Relaxed structures from a DFT study of the Ga vacancy at the As core of the 30° Shockley partial in GaAs (F-43m)

They can include metastable forms and reference structures, such as a clean host or a free molecule. Learned potentials proposed many of the starting structures, and made any amorphous part.

The defect in the dipole's cell (As288Ga287, charge -1), relaxed in r2SCAN:
575
Lattice="21.4436 -19.6645 0.9696 20.3312 19.6645 -0.8532 0 0 16.0337" pbc="T T T"
As 12.495 9.413 -0.356
Ga 28.72 10.219 -0.289
As 17.185 6.13 -0.18
Ga 26.454 6.931 -0.203
As 19.487 9.392 -0.159
As 26.423 9.38 -0.207
Ga 14.829 10.218 -0.228
Ga 21.805 10.204 -0.153
As 14.861 12.68 -0.2
As 21.902 2.848 -0.069
Ga 17.238 3.677 -0.115
Ga 24.21 3.666 -0.095
As 24.146 6.117 -0.149
Ga 19.507 6.937 -0.148
As 21.814 12.659 -0.115
Ga 17.195 13.49 -0.124
Ga 24.128 13.472 -0.142
As 24.162 15.926 -0.063
Ga 22.008 0.397 0.046
As 17.268 15.946 -0.037
Ga 19.604 16.776 -0.006
Ga 15.131 0.419 0.071
Ga 26.857 -2.856 0.239
As 12.851 -0.442 0.154
Ga 12.947 -2.903 0.269
As 29.296 -6.929 0.404
As 10.721 -3.88 0.441
As 31.647 -3.578 0.398
Ga 10.711 -6.293 0.457
Ga 31.626 -6.06 0.499
As 8.382 -7.015 0.59
Ga 6.153 -2.958 0.675
As 6.463 -0.528 0.828
Ga 34.008 -2.803 0.867
As 41.259 -0.427 1.125
Ga 4.142 0.433 1.126
Ga 38.963 0.416 1.173
As 34.175 -0.362 1.288
As 4.317 2.88 1.254
Ga 6.714 3.604 1.444
As 6.671 6.099 1.403
As 9.215 -0.594 1.457
Ga 34.497 3.748 1.51
As 34.531 6.19 1.536
Ga 8.988 6.942 1.572
Ga 11.331 10.265 1.621
As 11.358 2.864 1.715
As 32.196 2.993 1.678
As 13.674 6.133 1.726
Ga 29.908 6.993 1.672
As 29.889 9.431 1.691
Ga 13.698 3.669 1.803
As 27.62 6.131 1.792
Ga 16.003 6.942 1.808
As 15.998 9.402 1.789
As 22.956 9.381 1.848
Ga 18.324 10.212 1.843
Ga 25.266 10.192 1.807
As 25.258 12.637 1.844
As 18.415 2.856 1.912
As 25.377 2.854 1.913
Ga 20.73 3.666 1.922
Ga 27.677 3.676 1.852
As 20.671 6.118 1.865
Ga 22.985 6.93 1.856
As 18.346 12.669 1.881
Ga 20.667 13.487 1.901
As 23.207 -0.421 2.048
As 30.045 -0.405 1.956
Ga 11.508 0.441 2.029
Ga 25.51 0.401 2.01
As 20.731 15.942 1.987
Ga 23.053 16.777 1.98
As 16.236 -0.414 2.105
Ga 18.543 0.408 2.064
As 18.755 -16.786 2.218
Ga 21.076 -15.965 2.195
As 21.034 -3.686 2.187
Ga 16.381 -2.867 2.205
Ga 23.348 -2.872 2.192
As 21.125 -13.507 2.261
Ga 16.505 -12.669 2.315
Ga 23.451 -12.697 2.284
As 16.504 -10.218 2.332
As 23.46 -10.235 2.298
Ga 18.814 -9.406 2.292
Ga 25.785 -9.416 2.342
As 18.785 -6.953 2.269
As 25.769 -6.956 2.31
Ga 14.141 -6.148 2.339
Ga 21.099 -6.14 2.257
As 14.086 -3.694 2.286
As 28.051 -3.674 2.286
Ga 9.446 -2.944 2.322
Ga 30.374 -2.817 2.324
Ga 28.094 -6.13 2.381
Ga 32.176 0.653 2.379
As 30.455 -10.244 2.487
Ga 11.871 -9.435 2.459
As 11.848 -6.99 2.479
As 32.798 -6.923 2.539
Ga 7.222 -6.201 2.612
As 7.195 -3.772 2.703
Ga 35.141 -6.143 2.762
As 35.201 -3.685 2.849
Ga 37.56 -2.885 2.945
As 2.904 -0.432 3.032
Ga 0.611 0.42 3.045
As 37.809 -0.432 3.156
Ga 35.523 0.369 3.252
As 7.839 2.595 3.391
As 35.63 2.858 3.463
Ga 10.032 3.644 3.631
As 10.178 6.121 3.607
Ga 33.381 6.991 3.559
Ga 31.087 3.845 3.692
As 31.052 6.259 3.679
Ga 12.491 6.957 3.706
As 12.503 9.429 3.654
Ga 28.734 10.221 3.716
As 14.894 2.86 3.845
As 28.841 2.861 3.844
As 17.177 6.122 3.828
Ga 26.462 6.943 3.803
As 19.485 9.389 3.849
As 26.43 9.392 3.8
Ga 14.831 10.233 3.781
As 14.855 12.695 3.811
As 21.907 2.851 3.935
Ga 17.226 3.666 3.895
Ga 24.212 3.667 3.911
As 24.155 6.12 3.857
Ga 19.5 6.933 3.862
Ga 21.802 10.206 3.856
As 21.816 12.661 3.893
Ga 17.187 13.496 3.888
Ga 24.128 13.489 3.864
Ga 14.965 0.414 4.048
Ga 22.043 0.401 4.04
Ga 28.912 0.381 3.98
As 24.189 15.939 3.951
As 17.248 15.951 3.982
Ga 19.579 16.78 4.004
As 12.604 -0.42 4.126
As 19.744 -0.418 4.056
As 26.624 -0.42 4.058
As 22.222 -16.784 4.191
Ga 17.595 -15.964 4.238
Ga 24.568 -15.982 4.231
As 17.56 -3.688 4.205
As 24.527 -3.691 4.22
Ga 19.863 -2.87 4.179
As 17.65 -13.505 4.301
As 24.612 -13.514 4.286
Ga 19.964 -12.688 4.271
Ga 26.948 -12.692 4.347
As 19.972 -10.229 4.293
Ga 15.348 -9.408 4.345
Ga 22.291 -9.415 4.295
As 15.318 -6.959 4.326
As 22.266 -6.958 4.271
Ga 17.623 -6.14 4.272
Ga 24.587 -6.145 4.298
Ga 12.881 -2.865 4.263
Ga 26.846 -2.864 4.255
As 13.048 -10.238 4.428
As 26.959 -10.223 4.359
As 29.301 -6.924 4.413
As 10.573 -3.622 4.425
As 31.664 -3.575 4.403
Ga 29.29 -9.398 4.466
Ga 10.643 -6.108 4.455
Ga 31.632 -6.058 4.504
As 8.374 -6.998 4.596
As 6.478 -0.33 4.636
Ga 6.129 -2.752 4.757
Ga 34.048 -2.84 4.859
Ga 32.261 0.648 4.863
Ga 4.19 0.381 5.025
As 41.187 -0.42 5.136
Ga 38.895 0.416 5.208
As 4.302 2.867 5.245
Ga 6.678 3.697 5.225
As 34.388 -0.426 5.282
As 6.655 6.159 5.396
Ga 34.519 3.751 5.486
As 34.541 6.192 5.54
As 32.234 2.973 5.639
Ga 8.986 6.956 5.565
Ga 11.331 10.271 5.63
As 11.36 2.812 5.697
As 13.672 6.122 5.737
Ga 29.905 7 5.71
As 29.889 9.437 5.709
Ga 13.687 3.655 5.82
Ga 27.669 3.68 5.831
As 27.617 6.135 5.801
Ga 16 6.938 5.818
As 15.996 9.398 5.795
Ga 25.267 10.195 5.816
As 30.243 -0.348 5.95
As 18.421 2.856 5.913
As 25.371 2.854 5.922
Ga 20.735 3.666 5.927
As 20.674 6.119 5.871
Ga 22.988 6.931 5.861
As 22.958 9.382 5.854
Ga 18.322 10.208 5.85
As 25.256 12.642 5.852
As 18.343 12.664 5.886
Ga 20.662 13.487 5.904
As 16.248 -0.416 6.025
Ga 18.552 0.406 6.024
Ga 25.475 0.401 6.048
As 20.717 15.941 5.988
Ga 23.031 16.785 5.959
As 23.182 -0.423 6.072
As 18.734 -16.785 6.228
Ga 21.055 -15.96 6.2
As 14.085 -3.698 6.246
As 21.031 -3.687 6.199
Ga 16.38 -2.867 6.189
Ga 23.343 -2.874 6.203
Ga 11.566 0.404 6.237
As 21.118 -13.501 6.269
Ga 16.511 -12.666 6.319
Ga 23.444 -12.685 6.281
As 16.506 -10.216 6.341
As 23.459 -10.224 6.304
Ga 18.816 -9.406 6.301
As 18.785 -6.953 6.28
As 25.777 -6.945 6.319
Ga 14.145 -6.152 6.325
Ga 21.097 -6.141 6.268
As 28.075 -3.653 6.292
Ga 30.404 -2.78 6.323
Ga 11.871 -9.434 6.426
Ga 25.786 -9.407 6.351
As 11.848 -6.99 6.403
Ga 28.106 -6.115 6.389
As 30.455 -10.234 6.501
As 32.795 -6.919 6.552
Ga 7.219 -6.195 6.619
Ga 9.501 -2.982 6.581
As 7.207 -3.759 6.689
Ga 35.136 -6.139 6.783
Ga 7.261 0.411 6.846
As 35.184 -3.681 6.885
Ga 37.537 -2.872 6.966
As 2.863 -0.416 6.951
Ga 0.592 0.424 7.017
As 9.464 -0.595 7.222
As 37.724 -0.413 7.209
Ga 35.427 0.447 7.34
As 7.745 2.835 7.303
As 35.61 2.905 7.484
Ga 10.121 3.593 7.626
As 10.149 6.083 7.608
Ga 33.377 6.991 7.562
Ga 31.091 3.721 7.678
As 31.075 6.173 7.675
Ga 12.477 6.936 7.71
As 12.493 9.413 7.661
Ga 28.721 10.223 7.722
As 14.936 2.858 7.847
As 28.815 2.883 7.842
As 17.191 6.134 7.836
Ga 26.455 6.931 7.813
As 26.425 9.382 7.807
Ga 14.826 10.218 7.788
As 14.857 12.68 7.818
Ga 28.997 0.439 7.916
As 21.903 2.849 7.945
Ga 17.247 3.682 7.899
Ga 24.21 3.666 7.921
As 24.147 6.118 7.867
Ga 19.51 6.94 7.869
As 19.487 9.394 7.858
Ga 21.804 10.206 7.863
As 21.807 12.659 7.9
Ga 17.189 13.489 7.892
Ga 24.116 13.479 7.869
As 24.14 15.931 7.945
As 26.693 -0.408 8.036
As 17.255 15.945 7.981
Ga 19.584 16.78 8.008
As 12.94 -0.45 8.113
As 19.7 -0.416 8.066
Ga 15.185 0.417 8.05
Ga 22.007 0.396 8.055
As 22.211 -16.78 8.188
Ga 24.551 -15.958 8.189
As 17.544 -3.684 8.207
As 24.535 -3.682 8.227
Ga 19.851 -2.868 8.185
Ga 17.592 -15.957 8.252
As 17.647 -13.499 8.313
As 24.6 -13.498 8.288
Ga 19.961 -12.683 8.281
As 19.973 -10.225 8.303
Ga 22.291 -9.411 8.305
As 15.306 -6.958 8.33
As 22.27 -6.954 8.28
Ga 17.612 -6.138 8.279
Ga 24.591 -6.138 8.306
Ga 12.969 -2.909 8.274
Ga 26.856 -2.856 8.256
Ga 26.932 -12.683 8.351
As 13.03 -10.224 8.428
As 26.955 -10.218 8.373
Ga 15.338 -9.411 8.352
As 29.297 -6.922 8.425
As 10.743 -3.893 8.441
As 31.65 -3.575 8.418
Ga 29.287 -9.396 8.476
Ga 10.722 -6.301 8.46
Ga 31.628 -6.057 8.518
As 8.387 -7.009 8.593
Ga 6.102 -2.891 8.72
Ga 34.011 -2.801 8.886
As 6.139 -0.421 8.853
Ga 3.905 0.435 9.013
As 41.223 -0.421 9.137
Ga 38.942 0.415 9.194
As 4.228 2.882 9.243
As 34.19 -0.361 9.312
Ga 6.594 3.681 9.29
As 6.64 6.145 9.402
Ga 34.499 3.748 9.527
As 34.532 6.191 9.552
Ga 8.983 6.933 9.576
Ga 11.328 10.261 9.638
As 9.571 -0.622 9.746
As 11.42 2.816 9.694
As 32.199 2.992 9.696
As 13.684 6.134 9.739
Ga 29.91 6.986 9.684
As 29.894 9.423 9.698
Ga 13.732 3.676 9.812
As 27.621 6.128 9.808
Ga 16.01 6.947 9.824
As 16 9.404 9.805
Ga 25.271 10.196 9.821
As 18.424 2.857 9.926
As 25.375 2.853 9.929
Ga 20.736 3.669 9.938
Ga 27.676 3.673 9.869
As 20.676 6.121 9.881
Ga 22.988 6.933 9.872
As 22.96 9.385 9.862
Ga 18.324 10.213 9.859
As 25.264 12.646 9.851
As 18.342 12.67 9.898
Ga 20.662 13.486 9.915
As 30.05 -0.403 9.974
Ga 25.505 0.4 10.027
As 20.714 15.941 10.001
Ga 23.03 16.772 9.979
As 16.266 -0.415 10.107
As 23.199 -0.421 10.065
Ga 11.751 0.4 10.052
Ga 18.561 0.407 10.075
As 18.741 -16.785 10.234
Ga 21.056 -15.956 10.202
As 21.029 -3.685 10.203
Ga 16.4 -2.868 10.215
Ga 23.344 -2.872 10.209
As 21.115 -13.5 10.279
Ga 16.506 -12.669 10.332
Ga 23.438 -12.684 10.292
As 16.502 -10.217 10.348
As 23.454 -10.225 10.316
Ga 18.814 -9.406 10.31
As 18.782 -6.951 10.286
As 25.767 -6.95 10.331
Ga 14.155 -6.16 10.349
Ga 21.096 -6.14 10.275
As 14.111 -3.707 10.289
As 28.05 -3.671 10.305
Ga 30.375 -2.816 10.342
Ga 25.779 -9.408 10.362
Ga 28.093 -6.126 10.401
Ga 9.548 -3.013 10.375
Ga 32.184 0.652 10.399
As 30.451 -10.251 10.507
Ga 11.879 -9.454 10.466
As 11.866 -7.016 10.475
As 32.797 -6.926 10.558
Ga 7.236 -6.207 10.616
As 7.249 -3.766 10.664
Ga 7.495 0.421 10.719
Ga 35.14 -6.144 10.781
As 35.201 -3.686 10.87
Ga 37.56 -2.884 10.968
As 2.827 -0.43 11.021
Ga 0.556 0.422 11.071
As 37.822 -0.433 11.195
Ga 35.533 0.369 11.285
As 7.799 2.826 11.293
As 35.63 2.86 11.485
Ga 10.169 3.586 11.626
As 10.163 6.076 11.614
Ga 33.382 6.989 11.578
Ga 31.087 3.844 11.709
As 31.052 6.258 11.696
Ga 12.489 6.935 11.718
As 12.495 9.412 11.67
Ga 28.739 10.204 11.723
As 17.185 6.126 11.845
Ga 26.461 6.94 11.818
As 26.43 9.389 11.814
Ga 14.827 10.224 11.798
As 14.854 12.688 11.83
As 14.919 2.856 11.86
As 28.841 2.861 11.861
Ga 17.242 3.672 11.91
Ga 24.211 3.665 11.928
As 24.154 6.118 11.874
Ga 19.506 6.937 11.878
As 19.488 9.392 11.865
Ga 21.806 10.207 11.871
As 21.819 12.663 11.906
Ga 17.188 13.493 11.907
Ga 24.134 13.478 11.875
As 24.187 15.935 11.945
Ga 28.911 0.381 11.996
As 21.906 2.85 11.953
As 17.253 15.95 12.004
Ga 19.588 16.78 12.026
As 19.738 -0.417 12.084
As 26.621 -0.419 12.074
Ga 15.053 0.41 12.082
Ga 22.038 0.4 12.063
As 22.197 -16.782 12.203
Ga 24.53 -15.954 12.219
As 17.561 -3.686 12.226
As 24.523 -3.69 12.239
Ga 19.864 -2.869 12.199
As 12.743 -0.444 12.159
Ga 17.595 -15.964 12.259
As 17.649 -13.504 12.323
As 24.594 -13.498 12.302
Ga 19.963 -12.688 12.294
As 19.969 -10.229 12.315
Ga 22.288 -9.415 12.318
As 15.319 -6.96 12.348
As 22.263 -6.958 12.292
Ga 17.623 -6.139 12.292
Ga 24.584 -6.144 12.319
Ga 12.941 -2.893 12.283
Ga 26.843 -2.863 12.273
Ga 26.928 -12.688 12.367
As 13.048 -10.24 12.448
As 26.955 -10.222 12.38
Ga 15.348 -9.409 12.365
As 29.299 -6.927 12.43
As 10.653 -3.711 12.437
As 31.664 -3.577 12.422
Ga 29.288 -9.402 12.483
Ga 10.68 -6.176 12.465
Ga 31.631 -6.061 12.523
As 8.39 -7.02 12.594
Ga 6.173 -2.912 12.713
As 6.391 -0.447 12.757
Ga 34.048 -2.841 12.879
Ga 32.262 0.649 12.884
Ga 4.098 0.418 12.968
As 41.224 -0.424 13.2
As 4.268 2.872 13.237
As 34.388 -0.428 13.305
Ga 38.917 0.413 13.257
Ga 6.622 3.67 13.314
As 6.655 6.136 13.401
Ga 34.519 3.753 13.508
As 34.539 6.194 13.563
Ga 8.992 6.933 13.583
Ga 11.329 10.261 13.647
As 11.383 2.792 13.727
As 32.234 2.975 13.659
Ga 29.904 7 13.727
As 29.888 9.435 13.727
Ga 13.71 3.655 13.827
Ga 27.668 3.68 13.848
As 13.674 6.12 13.753
As 27.616 6.134 13.817
Ga 16.004 6.939 13.832
As 15.999 9.399 13.812
Ga 25.266 10.186 13.831
As 18.421 2.855 13.936
As 25.37 2.853 13.939
Ga 20.735 3.665 13.947
As 20.674 6.118 13.889
Ga 22.987 6.927 13.878
As 22.956 9.378 13.87
Ga 18.327 10.211 13.867
As 25.256 12.631 13.866
As 18.354 12.669 13.903
Ga 20.677 13.491 13.922
As 30.241 -0.349 13.966
As 20.748 15.95 14.005
Ga 23.077 16.782 13.98
As 16.249 -0.417 14.09
As 23.18 -0.423 14.093
Ga 18.553 0.405 14.066
Ga 25.473 0.401 14.065
Ga 21.063 -15.965 14.226
As 21.029 -3.687 14.22
Ga 16.39 -2.868 14.22
Ga 23.341 -2.873 14.222
Ga 11.637 0.379 14.206
As 18.74 -16.786 14.252
As 21.119 -13.507 14.294
Ga 16.51 -12.666 14.34
Ga 23.444 -12.691 14.315
As 23.459 -10.23 14.328
Ga 18.814 -9.405 14.322
As 18.782 -6.952 14.302
As 25.777 -6.951 14.338
Ga 21.095 -6.141 14.288
As 14.098 -3.701 14.29
As 28.073 -3.655 14.308
Ga 30.401 -2.781 14.34
As 16.504 -10.215 14.363
Ga 25.787 -9.415 14.377
As 11.855 -7.002 14.442
Ga 14.149 -6.156 14.354
Ga 28.104 -6.117 14.406
As 30.453 -10.252 14.512
Ga 11.873 -9.444 14.454
Ga 9.536 -3.077 14.533
As 32.794 -6.926 14.568
Ga 7.234 -6.254 14.623
As 7.24 -3.828 14.68
Ga 35.135 -6.144 14.8
Ga 7.39 0.429 14.824
As 35.186 -3.684 14.903
Ga 37.54 -2.876 14.987
As 9.532 -0.677 15.004
As 3.043 -0.429 15.033
Ga 0.694 0.409 15.082
As 37.726 -0.417 15.237
As 7.762 2.833 15.342
Ga 35.427 0.448 15.362
As 35.614 2.905 15.503
Ga 10.137 3.599 15.649
As 10.151 6.086 15.627
Ga 33.374 6.994 15.585
Ga 31.088 3.725 15.696
As 31.072 6.177 15.695
Ga 12.479 6.936 15.728
Ga 28.996 0.44 15.932
As 14.917 2.858 15.874
As 28.813 2.884 15.859
As 19.702 -0.417 16.098
As 26.693 -0.409 16.052
As 22.24 -16.79 16.213
Ga 24.581 -15.984 16.246
As 17.545 -3.683 16.238
As 24.536 -3.684 16.244
Ga 19.851 -2.868 16.209
Ga 17.597 -15.959 16.274
As 17.649 -13.5 16.332
As 24.617 -13.52 16.314
Ga 19.963 -12.686 16.304
As 19.974 -10.228 16.322
Ga 22.293 -9.414 16.326
As 22.271 -6.957 16.298
Ga 17.611 -6.138 16.302
Ga 24.592 -6.14 16.323
Ga 26.955 -12.72 16.394
As 26.963 -10.244 16.391
Ga 15.336 -9.408 16.375
As 15.303 -6.956 16.36
As 13.026 -10.22 16.459
Ga 29.288 -9.405 16.491
